Relaxed crystal structures

ZnAl2SnN4 (Pc), relaxed in r2SCAN:
{"group": "Pn", "cell": {"a": 6.469, "b": 5.582, "c": 5.237, "beta": 89.94}, "sites": [["Zn", "2a", 0.625, 0.838, 0], ["Sn", "2a", 0.8765, 0.3371, 0.0006], ["Al", "2a", 0.126, 0.8312, 0.0007], ["Al", "2a", 0.3752, 0.3258, 0.0015], ["N", "2a", 0.1116, 0.8191, 0.3609], ["N", "2a", 0.3902, 0.3181, 0.3621], ["N", "2a", 0.6399, 0.8475, 0.3937], ["N", "2a", 0.8605, 0.3476, 0.3973]]}

MnAl2SnN4 (I-4), relaxed in r2SCAN:
{"group": "I-4", "cell": {"a": 4.612, "c": 9.086}, "sites": [["Al", "2a", 0, 0, 0], ["Al", "2c", 0, 0.5, 0.25], ["Sn", "2b", 0, 0, 0.5], ["Mn", "2d", 0, 0.5, 0.75], ["N", "8g", 0.253, 0.2138, 0.8757]]}

LiAlSnSiN4 (I-4), relaxed in r2SCAN:
{"group": "I-4", "cell": {"a": 4.477, "c": 8.836}, "sites": [["Si", "2a", 0, 0, 0], ["Al", "2c", 0, 0.5, 0.25], ["Sn", "2b", 0, 0, 0.5], ["Li", "2d", 0, 0.5, 0.75], ["N", "8g", 0.2369, 0.2026, 0.8794]]}

LiAlSnSiN4 (Pc), relaxed in r2SCAN:
{"group": "Pn", "cell": {"a": 6.513, "b": 5.389, "c": 5.118, "beta": 89.83}, "sites": [["Li", "2a", 0.625, 0.8416, 0], ["Sn", "2a", 0.8779, 0.3282, 0.0069], ["Si", "2a", 0.1253, 0.8225, 0.0092], ["Al", "2a", 0.374, 0.3194, 0.0093], ["N", "2a", 0.1109, 0.8013, 0.3487], ["N", "2a", 0.4066, 0.3125, 0.3749], ["N", "2a", 0.6409, 0.8676, 0.413], ["N", "2a", 0.8433, 0.3427, 0.4099]]}
